Relaxed surfaces of Zr3Ta2C5 (R-3m)

Miller indices refer to the conventional cell with roughly a = 3.2 Å, c = 39.8 Å. A slab's termination, or an adsorbate's site, needn't be the most stable one. Unless it was free, the lattice is the bulk crystal's, which may come from another functional.

A (1 0 -1 10) slab (25 C, 10 Ta and 15 Zr atoms), relaxed in PBEsol:
50
Lattice="3.2265 0 0 0 16.1829 0 0 0 24.2612" pbc="T T F"
C 0 9.782 7.493
C 0 13.17 7.524
C 0 0.046 7.616
C 0 3.4 7.574
C 0 6.449 7.605
Zr 1.613 8.127 7.614
Zr 1.613 11.45 7.568
Zr 1.613 1.71 7.663
Ta 1.613 4.924 7.769
Ta 1.613 14.692 7.751
C 1.613 4.98 9.804
C 1.613 8.093 9.828
Zr 0 9.761 9.847
C 1.613 11.409 9.769
C 1.613 14.727 9.794
Ta 0 0.126 9.921
C 1.613 1.651 9.871
Zr 0 3.285 9.934
Ta 0 6.571 9.902
Zr 0 13.03 9.875
C 0 0.143 12.114
Zr 1.613 4.926 12.131
C 0 6.59 12.064
Ta 1.613 8.156 12.11
C 0 9.708 12.147
Zr 1.613 11.365 12.13
C 0 13.017 12.131
Zr 1.613 14.669 12.131
Ta 1.613 1.695 12.151
C 0 3.261 12.197
Zr 0 6.566 14.328
Ta 0 9.725 14.34
Zr 0 0.09 14.414
C 1.613 1.758 14.433
Ta 0 3.28 14.359
C 1.613 8.2 14.391
Zr 0 13.004 14.386
C 1.613 4.871 14.457
C 1.613 11.307 14.468
C 1.613 14.625 14.492
Ta 1.613 4.927 16.493
Ta 1.613 11.342 16.51
Zr 1.613 1.724 16.647
Zr 1.613 8.141 16.598
C 0 9.805 16.645
C 0 3.402 16.656
C 0 6.451 16.687
C 0 12.864 16.737
Zr 1.613 14.584 16.693
C 0 0.069 16.769
